Relaxed structures from a DFT study of Si on Nb's site at the 1/2⟨111⟩ screw dislocation in Nb (Im-3m)

They can include metastable forms and reference structures, such as a clean host or a free molecule. Learned potentials proposed many of the starting structures, and made any amorphous part.

The defect in the dipole's cell (Nb404Si), relaxed in PBEsol with the first 222 atoms held:
405
Lattice="20.0833 -20.8592 1.4861 20.0833 20.8592 -1.4861 0 0 8.5031" pbc="T T T"
Nb 20.99 17.399 -1.175
Nb 11.526 10.426 -0.655
Nb 15.645 8.146 -0.403
Nb 15.648 12.7 -0.422
Nb 23.69 12.772 -0.394
Nb 19.711 10.424 -0.332
Nb 19.703 15.042 -0.294
Nb 15.62 3.591 -0.241
Nb 6.013 5.881 -0.106
Nb 19.572 19.676 -0.13
Nb 15.473 -1.025 0.122
Nb 10.142 3.651 0.221
Nb 10.147 8.156 0.206
Nb 4.822 -1.022 0.353
Nb 26.31 12.783 0.428
Nb 14.277 5.873 0.534
Nb 14.278 10.423 0.451
Nb 11.457 -8.085 0.644
Nb 11.462 -3.385 0.558
Nb 18.362 8.129 0.621
Nb 18.365 12.718 0.604
Nb 22.359 15.099 0.624
Nb 8.775 1.329 0.714
Nb 4.669 3.598 0.686
Nb 18.322 17.317 0.713
Nb 7.535 -5.726 0.917
Nb 14.212 1.311 0.86
Nb 8.76 5.883 1.038
Nb 18.024 -5.757 1.225
Nb 3.562 -3.392 1.203
Nb 7.447 -1.036 1.178
Nb 18.022 -15.104 1.255
Nb 22.016 -12.722 1.275
Nb 18.009 -10.43 1.293
Nb 14.088 -3.372 1.294
Nb 12.903 8.155 1.34
Nb 26.103 -10.428 1.428
Nb 14.072 -8.076 1.438
Nb 3.401 1.272 1.47
Nb 12.898 3.611 1.486
Nb 17.011 10.423 1.508
Nb 24.991 15.132 1.475
Nb 17.003 5.857 1.586
Nb 21.047 12.747 1.558
Nb 17.01 14.989 1.551
Nb 10.148 -5.739 1.67
Nb 10.145 -1.034 1.655
Nb 20.99 17.399 1.659
Nb 7.389 3.617 1.793
Nb 20.809 -19.681 2.008
Nb 6.207 -3.37 2.03
Nb 16.736 -3.391 2.119
Nb 12.847 -1.041 2.131
Nb 20.678 -15.047 2.173
Nb 20.67 -10.429 2.211
Nb 11.53 5.879 2.225
Nb 11.526 10.426 2.18
Nb 16.691 -12.777 2.273
Nb 24.733 -12.705 2.3
Nb 16.692 -8.084 2.259
Nb 2.158 -1.094 2.29
Nb 12.761 -5.727 2.421
Nb 6.077 1.315 2.434
Nb 15.645 8.146 2.431
Nb 15.648 12.7 2.413
Nb 23.69 12.772 2.44
Nb 28.855 -10.43 2.534
Nb 19.711 10.424 2.502
Nb 19.703 15.042 2.541
Nb 11.511 1.324 2.578
Nb 15.62 3.591 2.593
Nb 8.84 -8.084 2.707
Nb 6.013 5.881 2.729
Nb 19.572 19.676 2.705
Nb 8.831 -3.384 2.768
Nb 15.473 -1.025 2.956
Nb 10.147 8.156 3.04
Nb 19.392 -17.403 3.054
Nb 19.336 -8.107 3.14
Nb 10.142 3.651 3.055
Nb 23.371 -14.994 3.162
Nb 19.334 -12.752 3.156
Nb 23.37 -10.428 3.205
Nb 15.388 -5.726 3.211
Nb 4.822 -1.022 3.187
Nb 15.38 -10.431 3.275
Nb 14.278 10.423 3.285
Nb 26.31 12.783 3.262
Nb 27.473 -12.699 3.39
Nb 11.462 -3.385 3.392
Nb 14.277 5.873 3.369
Nb 18.365 12.718 3.439
Nb 11.457 -8.085 3.478
Nb 8.775 1.329 3.548
Nb 4.669 3.598 3.52
Nb 18.362 8.129 3.456
Nb 22.359 15.099 3.459
Nb 18.322 17.317 3.547
Nb 14.212 1.311 3.694
Nb 7.535 -5.726 3.752
Nb 8.76 5.883 3.872
Nb 22.059 -17.322 4
Nb 3.562 -3.392 4.038
Nb 7.447 -1.036 4.012
Nb 18.022 -15.104 4.089
Nb 22.016 -12.722 4.109
Nb 18.009 -10.43 4.128
Nb 18.024 -5.757 4.059
Nb 14.088 -3.372 4.128
Nb 12.903 8.155 4.175
Nb 26.103 -10.428 4.262
Nb 14.072 -8.076 4.272
Nb 3.401 1.272 4.305
Nb 12.898 3.611 4.321
Nb 17.011 10.423 4.342
Nb 24.991 15.132 4.309
Nb 17.003 5.857 4.421
Nb 21.047 12.747 4.392
Nb 17.01 14.989 4.386
Nb 10.148 -5.739 4.504
Nb 10.145 -1.034 4.489
Nb 20.99 17.399 4.494
Nb 7.389 3.617 4.627
Nb 20.809 -19.681 4.843
Nb 6.207 -3.37 4.864
Nb 20.678 -15.047 5.007
Nb 20.67 -10.429 5.046
Nb 16.736 -3.391 4.953
Nb 12.847 -1.041 4.966
Nb 11.526 10.426 5.014
Nb 16.691 -12.777 5.107
Nb 24.733 -12.705 5.135
Nb 16.692 -8.084 5.093
Nb 2.158 -1.094 5.124
Nb 11.53 5.879 5.059
Nb 15.648 12.7 5.247
Nb 12.761 -5.727 5.255
Nb 6.077 1.315 5.268
Nb 15.645 8.146 5.265
Nb 19.711 10.424 5.336
Nb 23.69 12.772 5.275
Nb 28.855 -10.43 5.368
Nb 11.511 1.324 5.412
Nb 15.62 3.591 5.428
Nb 19.703 15.042 5.375
Nb 8.84 -8.084 5.541
Nb 19.572 19.676 5.539
Nb 8.831 -3.384 5.602
Nb 6.013 5.881 5.563
Nb 15.473 -1.025 5.79
Nb 19.392 -17.404 5.888
Nb 10.142 3.651 5.89
Nb 10.147 8.156 5.874
Nb 23.371 -14.994 5.996
Nb 19.334 -12.752 5.99
Nb 23.37 -10.427 6.039
Nb 19.336 -8.107 5.975
Nb 15.388 -5.726 6.045
Nb 4.822 -1.022 6.022
Nb 15.38 -10.431 6.11
Nb 14.278 10.423 6.12
Nb 26.31 12.783 6.096
Nb 27.473 -12.699 6.225
Nb 11.462 -3.385 6.226
Nb 14.277 5.873 6.203
Nb 11.457 -8.085 6.313
Nb 18.362 8.129 6.29
Nb 18.365 12.718 6.273
Nb 22.359 15.099 6.293
Nb 8.775 1.329 6.382
Nb 4.669 3.598 6.355
Nb 18.322 17.317 6.382
Nb 14.212 1.311 6.529
Nb 7.535 -5.726 6.586
Nb 8.76 5.883 6.706
Nb 22.059 -17.322 6.834
Nb 7.447 -1.036 6.847
Nb 18.022 -15.104 6.923
Nb 22.016 -12.722 6.943
Nb 18.024 -5.757 6.894
Nb 3.562 -3.392 6.872
Nb 18.009 -10.43 6.962
Nb 14.088 -3.372 6.962
Nb 12.903 8.155 7.009
Nb 26.103 -10.428 7.097
Nb 14.072 -8.075 7.106
Nb 3.401 1.272 7.139
Nb 24.991 15.132 7.143
Nb 12.898 3.611 7.155
Nb 17.011 10.423 7.177
Nb 21.047 12.747 7.226
Nb 17.01 14.989 7.22
Nb 10.148 -5.739 7.339
Nb 10.145 -1.034 7.324
Nb 17.003 5.857 7.255
Nb 7.389 3.617 7.461
Nb 20.809 -19.681 7.677
Nb 6.207 -3.37 7.699
Nb 20.678 -15.047 7.841
Nb 16.736 -3.391 7.787
Nb 12.847 -1.041 7.8
Nb 16.691 -12.777 7.942
Nb 20.67 -10.429 7.88
Nb 16.692 -8.084 7.927
Nb 11.53 5.879 7.894
Nb 24.733 -12.705 7.969
Nb 2.158 -1.094 7.958
Nb 12.761 -5.727 8.089
Nb 6.077 1.315 8.103
Nb 28.855 -10.43 8.202
Nb 11.511 1.324 8.247
Nb 8.84 -8.084 8.375
Nb 8.831 -3.384 8.437
Nb 19.392 -17.403 8.723
Nb 23.371 -14.994 8.831
Nb 19.334 -12.752 8.824
Nb 19.336 -8.107 8.809
Nb 15.38 -10.431 8.944
Nb 23.37 -10.427 8.874
Nb 15.388 -5.726 8.88
Nb 27.473 -12.699 9.059
Nb 22.059 -17.322 9.669
Nb 27.621 10.421 -0.591
Nb 23.687 8.088 -0.383
Nb 19.692 5.811 -0.263
Nb 23.613 3.406 -0.242
Nb 34.16 3.358 -0.166
Nb 19.562 1.174 -0.066
Nb 30.136 1.015 0.108
Nb 30.193 5.679 0.186
Nb 27.498 -3.571 0.427
Nb 36.981 -1.272 0.405
Nb 26.31 8.07 0.447
Nb 26.223 3.399 0.598
Nb 22.374 10.427 0.588
Nb 32.924 1.021 0.687
Nb 36.816 3.39 0.671
Nb 22.348 5.759 0.655
Nb 18.31 3.532 0.763
Nb 31.618 -5.888 0.853
Nb 22.244 1.092 0.853
Nb 32.819 5.699 0.946
Nb 18.137 -1.1 1.014
Nb 22.082 -3.525 1.119
Nb 26.223 -1.258 1.059
Nb 35.719 -3.603 1.192
Nb 31.613 -1.301 1.16
Nb 28.922 8.054 1.228
Nb 22.024 -8.127 1.263
Nb 28.855 3.288 1.261
Nb 12.905 12.694 1.323
Nb 14.062 -12.797 1.446
Nb 26.105 -5.849 1.356
Nb 25.007 10.425 1.439
Nb 35.556 1.022 1.516
Nb 24.975 5.751 1.522
Nb 21.043 8.104 1.573
Nb 10.149 -10.442 1.678
Nb 30.228 -8.16 1.678
Nb 30.263 -3.666 1.674
Nb 24.923 1.055 1.728
Nb 20.978 3.453 1.7
Nb 16.89 1.266 1.821
Nb 20.816 -1.184 1.938
Nb 31.515 3.351 1.905
Nb 34.367 -5.885 1.987
Nb 31.53 8.056 1.995
Nb 20.692 -5.809 2.145
Nb 24.773 -3.567 2.145
Nb 27.622 10.422 2.245
Nb 24.739 -8.139 2.288
Nb 28.951 -1.425 2.287
Nb 34.317 -1.321 2.273
Nb 27.609 5.675 2.286
Nb 38.224 1.092 2.42
Nb 12.761 -10.441 2.468
Nb 28.849 -5.882 2.506
Nb 27.585 0.979 2.495
Nb 23.691 8.081 2.459
Nb 23.645 3.389 2.597
Nb 19.694 5.81 2.573
Nb 34.169 3.363 2.666
Nb 19.571 1.17 2.762
Nb 33.004 -3.629 2.925
Nb 23.521 -1.243 2.877
Nb 19.403 -3.461 3.007
Nb 30.273 1.002 2.954
Nb 30.212 5.698 3.025
Nb 23.388 -5.844 3.138
Nb 15.38 -15.141 3.231
Nb 36.991 -1.273 3.239
Nb 27.489 -3.605 3.269
Nb 26.318 8.069 3.285
Nb 27.475 -8.155 3.379
Nb 26.289 3.34 3.433
Nb 22.373 10.429 3.422
Nb 32.936 1.022 3.512
Nb 36.821 3.393 3.504
Nb 22.353 5.753 3.492
Nb 18.314 3.531 3.596
Nb 31.623 -5.898 3.691
Nb 22.244 1.086 3.688
Nb 18.142 -1.098 3.847
Nb 32.827 5.705 3.783
Nb 26.215 -1.267 3.893
Nb 35.716 -3.605 4.027
Nb 22.087 -3.52 3.957
Nb 31.654 -1.356 4.009
Nb 22.023 -8.128 4.099
Nb 28.901 3.318 4.118
Nb 28.92 8.053 4.062
Nb 26.109 -5.852 4.193
Nb 12.905 12.693 4.16
Nb 14.062 -12.798 4.278
Nb 35.569 1.022 4.346
Nb 24.995 5.722 4.34
Nb 25.007 10.425 4.275
Nb 21.045 8.105 4.407
Nb 10.15 -10.445 4.511
Nb 30.23 -8.163 4.514
Nb 30.249 -3.652 4.517
Nb 20.983 3.456 4.531
Nb 24.931 1.04 4.577
Nb 16.889 1.265 4.654
Nb 31.542 3.373 4.742
Nb 34.372 -5.896 4.823
Nb 20.818 -1.191 4.767
Nb 31.532 8.065 4.832
Nb 20.694 -5.807 4.98
Nb 24.785 -3.555 4.975
Nb 24.74 -8.135 5.127
Nb 28.915 -1.345 5.079
Nb 34.317 -1.327 5.112
Nb 27.609 5.683 5.138
Nb 27.622 10.421 5.076
Nb 12.762 -10.439 5.301
Nb 28.851 -5.876 5.341
Nb 38.223 1.091 5.258
Nb 23.694 8.081 5.292
Nb 23.641 3.386 5.421
Nb 19.694 5.811 5.405
Nb 27.607 1.02 5.51
Nb 34.173 3.366 5.501
Nb 19.569 1.174 5.594
Nb 23.528 -1.239 5.73
Nb 30.362 1.008 5.746
Nb 33.001 -3.633 5.765
Nb 19.401 -3.462 5.839
Nb 30.216 5.715 5.856
Nb 23.395 -5.837 5.974
Nb 15.386 -15.137 6.068
Nb 27.492 -3.567 6.106
Nb 36.98 -1.276 6.075
Nb 26.311 8.067 6.116
Nb 27.477 -8.147 6.215
Nb 26.271 3.343 6.28
Nb 36.818 3.393 6.341
Nb 22.351 5.759 6.322
Nb 22.374 10.427 6.255
Nb 32.955 1.017 6.354
Nb 18.312 3.533 6.432
Nb 31.617 -5.887 6.521
Nb 22.205 1.09 6.504
Nb 32.824 5.707 6.62
Nb 26.217 -1.205 6.749
Nb 18.143 -1.098 6.682
Nb 22.089 -3.523 6.789
Nb 22.026 -8.126 6.932
Nb 35.717 -3.608 6.863
Nb 31.588 -1.349 6.861
Nb 28.921 8.06 6.899
Nb 26.112 -5.839 7.03
Nb 28.899 3.307 6.953
Nb 12.907 12.692 6.993
Nb 14.063 -12.795 7.116
Nb 25.006 10.43 7.107
Nb 35.559 1.021 7.183
Nb 24.99 5.718 7.176
Nb 21.042 8.107 7.24
Nb 10.15 -10.442 7.347
Nb 30.23 -8.157 7.348
Nb 30.244 -3.64 7.341
Nb 24.844 1.07 7.408
Nb 20.975 3.457 7.368
Nb 16.891 1.265 7.488
Nb 20.812 -1.184 7.605
Nb 31.523 3.349 7.582
Nb 34.366 -5.888 7.657
Nb 31.53 8.061 7.67
Nb 20.693 -5.808 7.814
Nb 24.79 -3.526 7.814
Nb 34.303 -1.323 7.949
Nb 28.832 -1.227 7.924
Nb 24.74 -8.136 7.958
Nb 27.593 5.705 7.965
Nb 12.762 -10.439 8.136
Nb 38.225 1.091 8.09
Nb 28.85 -5.865 8.172
Si 27.387 1.126 8.256
Nb 32.995 -3.619 8.592
Nb 23.491 -1.237 8.554
Nb 19.401 -3.46 8.674
Nb 23.39 -5.84 8.802
Nb 15.382 -15.138 8.903
Nb 27.475 -8.151 9.047

The defect in the dipole's cell (Nb404Si), relaxed in PBEsol with the first 222 atoms held:
405
Lattice="20.0833 -20.8592 1.4861 20.0833 20.8592 -1.4861 0 0 8.5031" pbc="T T T"
Nb 20.99 17.399 -1.175
Nb 27.617 10.427 -0.593
Nb 15.645 8.146 -0.403
Nb 23.69 12.772 -0.394
Nb 19.699 5.807 -0.261
Nb 19.711 10.424 -0.332
Nb 19.703 15.042 -0.294
Nb 15.62 3.591 -0.241
Nb 6.013 5.881 -0.106
Nb 15.473 -1.025 0.122
Nb 10.142 3.651 0.221
Nb 10.147 8.156 0.206
Nb 4.822 -1.022 0.353
Nb 26.31 12.783 0.428
Nb 14.277 5.873 0.534
Nb 11.457 -8.085 0.644
Nb 11.462 -3.385 0.558
Nb 18.362 8.129 0.621
Nb 22.372 10.425 0.586
Nb 18.365 12.718 0.604
Nb 22.359 15.099 0.624
Nb 8.775 1.329 0.714
Nb 4.669 3.598 0.686
Nb 18.316 3.533 0.764
Nb 7.535 -5.726 0.917
Nb 14.212 1.311 0.86
Nb 8.76 5.883 1.038
Nb 18.024 -5.757 1.225
Nb 3.562 -3.392 1.203
Nb 7.447 -1.036 1.178
Nb 18.022 -15.104 1.255
Nb 22.016 -12.722 1.275
Nb 18.009 -10.43 1.293
Nb 14.088 -3.372 1.294
Nb 12.903 8.155 1.34
Nb 14.072 -8.076 1.438
Nb 25.001 10.426 1.438
Nb 3.401 1.272 1.47
Nb 12.898 3.611 1.486
Nb 17.011 10.423 1.508
Nb 24.991 15.132 1.475
Nb 17.003 5.857 1.586
Nb 21.045 8.102 1.573
Nb 21.047 12.747 1.558
Nb 10.149 -10.432 1.682
Nb 10.148 -5.739 1.67
Nb 10.145 -1.034 1.655
Nb 20.99 17.399 1.659
Nb 16.892 1.268 1.823
Nb 7.389 3.617 1.793
Nb 20.809 -19.681 2.008
Nb 6.207 -3.37 2.03
Nb 16.736 -3.391 2.119
Nb 12.847 -1.041 2.131
Nb 20.678 -15.047 2.173
Nb 20.67 -10.429 2.211
Nb 11.53 5.879 2.225
Nb 27.617 10.427 2.242
Nb 16.691 -12.777 2.273
Nb 24.733 -12.705 2.3
Nb 16.692 -8.084 2.259
Nb 2.158 -1.094 2.29
Nb 12.761 -5.727 2.421
Nb 6.077 1.315 2.434
Nb 15.645 8.146 2.431
Nb 23.69 12.772 2.44
Nb 12.764 -10.432 2.472
Nb 19.711 10.424 2.502
Nb 19.703 15.042 2.541
Nb 11.511 1.324 2.578
Nb 15.62 3.591 2.593
Nb 19.699 5.807 2.573
Nb 8.84 -8.084 2.707
Nb 6.013 5.881 2.729
Nb 8.831 -3.384 2.768
Nb 15.473 -1.025 2.956
Nb 10.147 8.156 3.04
Nb 19.392 -17.403 3.054
Nb 19.336 -8.107 3.14
Nb 10.142 3.651 3.055
Nb 23.371 -14.994 3.162
Nb 19.334 -12.752 3.156
Nb 15.388 -5.726 3.211
Nb 4.822 -1.022 3.187
Nb 15.38 -10.431 3.275
Nb 26.31 12.783 3.262
Nb 27.473 -12.699 3.39
Nb 11.462 -3.385 3.392
Nb 14.277 5.873 3.369
Nb 22.372 10.425 3.42
Nb 18.365 12.718 3.439
Nb 11.457 -8.085 3.478
Nb 8.775 1.329 3.548
Nb 4.669 3.598 3.52
Nb 18.362 8.129 3.456
Nb 22.359 15.099 3.459
Nb 18.316 3.533 3.599
Nb 14.212 1.311 3.694
Nb 7.535 -5.726 3.752
Nb 8.76 5.883 3.872
Nb 22.059 -17.322 4
Nb 3.562 -3.392 4.038
Nb 7.447 -1.036 4.012
Nb 18.022 -15.104 4.089
Nb 22.016 -12.722 4.109
Nb 18.009 -10.43 4.128
Nb 18.024 -5.757 4.059
Nb 14.088 -3.372 4.128
Nb 12.903 8.155 4.175
Nb 14.072 -8.076 4.272
Nb 3.401 1.272 4.305
Nb 12.898 3.611 4.321
Nb 17.011 10.423 4.342
Nb 25.001 10.426 4.272
Nb 24.991 15.132 4.309
Nb 17.003 5.857 4.421
Nb 21.044 8.102 4.407
Nb 21.047 12.747 4.392
Nb 10.149 -10.432 4.517
Nb 10.148 -5.739 4.504
Nb 10.145 -1.034 4.489
Nb 20.99 17.399 4.494
Nb 7.389 3.617 4.627
Nb 16.892 1.268 4.657
Nb 20.809 -19.681 4.843
Nb 6.207 -3.37 4.864
Nb 20.678 -15.047 5.007
Nb 20.67 -10.429 5.046
Nb 16.736 -3.391 4.953
Nb 12.847 -1.041 4.966
Nb 16.691 -12.777 5.107
Nb 24.733 -12.705 5.135
Nb 16.692 -8.084 5.093
Nb 2.158 -1.094 5.124
Nb 11.53 5.879 5.059
Nb 27.617 10.427 5.076
Nb 12.764 -10.432 5.306
Nb 12.761 -5.727 5.255
Nb 6.077 1.315 5.268
Nb 15.645 8.146 5.265
Nb 19.711 10.424 5.336
Nb 23.69 12.772 5.275
Nb 11.511 1.324 5.412
Nb 15.62 3.591 5.428
Nb 19.699 5.807 5.407
Nb 19.703 15.042 5.375
Nb 8.84 -8.084 5.541
Nb 8.831 -3.384 5.602
Nb 6.013 5.881 5.563
Nb 15.473 -1.025 5.79
Nb 19.392 -17.404 5.888
Nb 10.142 3.651 5.89
Nb 10.147 8.156 5.874
Nb 23.371 -14.994 5.996
Nb 19.334 -12.752 5.99
Nb 19.336 -8.107 5.975
Nb 15.388 -5.726 6.045
Nb 4.822 -1.022 6.022
Nb 15.38 -10.431 6.11
Nb 26.31 12.783 6.096
Nb 27.473 -12.699 6.225
Nb 11.462 -3.385 6.226
Nb 14.277 5.873 6.203
Nb 11.457 -8.085 6.313
Nb 18.362 8.129 6.29
Nb 22.372 10.425 6.254
Nb 18.365 12.718 6.273
Nb 22.359 15.099 6.293
Nb 8.775 1.329 6.382
Nb 18.316 3.533 6.433
Nb 4.669 3.598 6.355
Nb 14.212 1.311 6.529
Nb 7.535 -5.726 6.586
Nb 8.76 5.883 6.706
Nb 22.059 -17.322 6.834
Nb 7.447 -1.036 6.847
Nb 18.022 -15.104 6.923
Nb 22.016 -12.722 6.943
Nb 18.024 -5.757 6.894
Nb 3.562 -3.392 6.872
Nb 18.009 -10.43 6.962
Nb 14.088 -3.372 6.962
Nb 12.903 8.155 7.009
Nb 14.072 -8.075 7.106
Nb 3.401 1.272 7.139
Nb 25.001 10.426 7.107
Nb 24.991 15.132 7.143
Nb 12.898 3.611 7.155
Nb 21.045 8.102 7.242
Nb 17.011 10.423 7.177
Nb 21.047 12.747 7.226
Nb 10.148 -5.739 7.339
Nb 10.145 -1.034 7.324
Nb 17.003 5.857 7.255
Nb 10.149 -10.432 7.351
Nb 16.892 1.268 7.491
Nb 7.389 3.617 7.461
Nb 20.809 -19.681 7.677
Nb 6.207 -3.37 7.699
Nb 20.678 -15.047 7.841
Nb 16.736 -3.391 7.787
Nb 12.847 -1.041 7.8
Nb 16.691 -12.777 7.942
Nb 20.67 -10.429 7.88
Nb 16.692 -8.084 7.927
Nb 11.53 5.879 7.894
Nb 24.733 -12.705 7.969
Nb 2.158 -1.094 7.958
Nb 12.764 -10.432 8.14
Nb 12.761 -5.727 8.089
Nb 6.077 1.315 8.103
Nb 11.511 1.324 8.247
Nb 8.84 -8.084 8.375
Nb 8.831 -3.384 8.437
Nb 19.392 -17.403 8.723
Nb 23.371 -14.994 8.831
Nb 19.334 -12.752 8.824
Nb 19.336 -8.107 8.809
Nb 15.38 -10.431 8.944
Nb 15.388 -5.726 8.88
Nb 27.473 -12.699 9.059
Nb 22.059 -17.322 9.669
Nb 11.533 10.418 -0.638
Nb 23.684 8.084 -0.394
Nb 15.654 12.699 -0.412
Nb 34.166 3.347 -0.176
Nb 19.581 1.171 -0.074
Nb 19.565 19.676 -0.123
Nb 30.198 0.924 0.058
Nb 30.225 5.723 0.163
Nb 36.958 -1.27 0.418
Nb 26.306 8.08 0.424
Nb 27.514 -3.678 0.544
Nb 26.287 3.387 0.5
Nb 14.283 10.42 0.459
Nb 27.483 -8.168 0.586
Nb 22.354 5.755 0.636
Nb 32.865 1.005 0.672
Nb 36.812 3.379 0.668
Nb 18.312 17.323 0.719
Nb 22.273 1.075 0.84
Nb 31.624 -5.897 0.899
Nb 32.843 5.702 0.931
Nb 18.147 -1.094 1.016
Nb 22.086 -3.529 1.139
Nb 26.274 -1.319 1.093
Nb 35.693 -3.594 1.213
Nb 31.516 -1.341 1.231
Nb 28.907 3.359 1.184
Nb 28.924 8.079 1.211
Nb 22.021 -8.124 1.274
Nb 12.915 12.694 1.346
Nb 14.072 -12.792 1.442
Nb 26.104 -10.428 1.444
Nb 26.097 -5.901 1.435
Nb 35.535 1.006 1.519
Nb 24.986 5.739 1.462
Nb 17.006 14.998 1.561
Nb 30.244 -8.172 1.715
Nb 24.91 1.026 1.699
Nb 20.995 3.446 1.691
Nb 30.227 -3.655 1.772
Nb 20.829 -1.189 1.941
Nb 31.532 3.37 1.87
Nb 34.366 -5.887 2.005
Nb 31.541 8.069 1.992
Nb 20.687 -5.805 2.156
Nb 24.806 -3.569 2.192
Nb 27.61 5.733 2.234
Nb 11.532 10.422 2.194
Nb 24.74 -8.138 2.321
Nb 34.277 -1.323 2.301
Nb 27.51 1.119 2.383
Nb 38.214 1.086 2.427
Nb 23.685 8.082 2.442
Nb 15.652 12.705 2.42
Nb 28.849 -1.316 2.47
Nb 28.857 -10.435 2.555
Nb 28.866 -5.888 2.581
Nb 23.645 3.396 2.554
Nb 34.17 3.346 2.654
Nb 19.568 19.676 2.713
Nb 19.579 1.171 2.759
Nb 23.514 -1.267 2.897
Nb 30.24 1.062 2.887
Nb 32.966 -3.61 2.957
Nb 19.398 -3.456 3.008
Nb 30.226 5.732 2.992
Nb 15.389 -15.147 3.225
Nb 23.37 -10.421 3.216
Nb 23.386 -5.834 3.169
Nb 36.967 -1.271 3.254
Nb 26.307 8.083 3.258
Nb 14.284 10.419 3.291
Nb 27.486 -8.157 3.424
Nb 27.521 -3.602 3.379
Nb 26.274 3.404 3.352
Nb 32.9 1.007 3.506
Nb 36.819 3.382 3.502
Nb 22.35 5.754 3.473
Nb 18.312 17.324 3.556
Nb 31.629 -5.887 3.739
Nb 22.258 1.077 3.681
Nb 18.144 -1.094 3.85
Nb 32.849 5.711 3.771
Nb 35.693 -3.592 4.048
Nb 22.083 -3.528 3.973
Nb 26.235 -1.293 3.953
Nb 28.914 3.416 4.033
Nb 28.927 8.081 4.046
Nb 22.021 -8.122 4.11
Nb 31.549 -1.321 4.063
Nb 12.913 12.692 4.178
Nb 14.07 -12.795 4.274
Nb 26.102 -10.423 4.28
Nb 26.118 -5.86 4.252
Nb 24.989 5.734 4.295
Nb 35.544 1.012 4.355
Nb 17.007 14.997 4.392
Nb 30.241 -8.168 4.547
Nb 24.907 1.04 4.538
Nb 20.989 3.447 4.528
Nb 30.243 -3.619 4.616
Nb 31.555 3.386 4.708
Nb 34.371 -5.878 4.837
Nb 20.823 -1.19 4.779
Nb 31.542 8.075 4.827
Nb 20.688 -5.804 4.989
Nb 24.803 -3.567 5.05
Nb 11.531 10.419 5.028
Nb 34.274 -1.32 5.127
Nb 27.619 5.738 5.08
Nb 24.737 -8.136 5.153
Nb 27.565 1.081 5.175
Nb 38.214 1.086 5.264
Nb 23.686 8.081 5.278
Nb 15.652 12.702 5.256
Nb 28.855 -10.434 5.388
Nb 28.874 -5.886 5.406
Nb 23.652 3.386 5.393
Nb 28.938 -1.317 5.527
Nb 34.177 3.354 5.492
Nb 19.565 19.677 5.547
Nb 19.578 1.171 5.598
Nb 23.51 -1.269 5.725
Nb 30.3 1.107 5.678
Nb 32.963 -3.608 5.814
Nb 19.397 -3.457 5.845
Nb 30.234 5.725 5.839
Nb 23.37 -10.42 6.049
Nb 23.39 -5.842 6.002
Nb 15.394 -15.144 6.06
Nb 36.96 -1.269 6.093
Nb 26.308 8.076 6.094
Nb 14.284 10.42 6.125
Nb 27.539 -3.637 6.224
Nb 26.297 3.387 6.191
Nb 27.482 -8.161 6.255
Nb 32.9 0.993 6.344
Nb 36.813 3.382 6.338
Nb 22.355 5.75 6.307
Nb 18.31 17.323 6.389
Nb 22.266 1.069 6.516
Nb 31.649 -5.926 6.554
Nb 32.852 5.716 6.604
Nb 18.146 -1.095 6.686
Nb 22.084 -3.53 6.808
Nb 26.271 -1.31 6.783
Nb 22.019 -8.126 6.941
Nb 35.691 -3.592 6.883
Nb 31.513 -1.345 6.923
Nb 28.922 3.359 6.882
Nb 28.93 8.079 6.881
Nb 12.917 12.684 7.022
Nb 14.071 -12.794 7.11
Nb 26.102 -10.428 7.111
Nb 26.123 -5.869 7.091
Nb 24.995 5.724 7.135
Nb 35.529 1.011 7.197
Nb 17.006 14.996 7.228
Nb 30.243 -8.178 7.384
Nb 24.944 1.038 7.373
Nb 20.996 3.444 7.361
Nb 30.252 -3.693 7.453
Nb 20.831 -1.192 7.617
Nb 31.543 3.368 7.562
Nb 34.371 -5.892 7.671
Nb 31.543 8.073 7.662
Nb 20.689 -5.807 7.824
Nb 24.796 -3.599 7.875
Nb 27.619 5.731 7.91
Nb 24.735 -8.148 7.98
Nb 34.239 -1.331 7.969
Nb 27.61 0.936 8.005
Nb 38.212 1.085 8.097
Nb 28.856 -10.438 8.222
Nb 28.872 -5.922 8.244
Nb 23.657 3.387 8.223
Si 28.893 -1.524 8.251
Nb 32.974 -3.641 8.634
Nb 23.55 -1.28 8.558
Nb 19.4 -3.457 8.678
Nb 23.386 -5.848 8.839
Nb 15.391 -15.143 8.896
Nb 23.37 -10.421 8.886
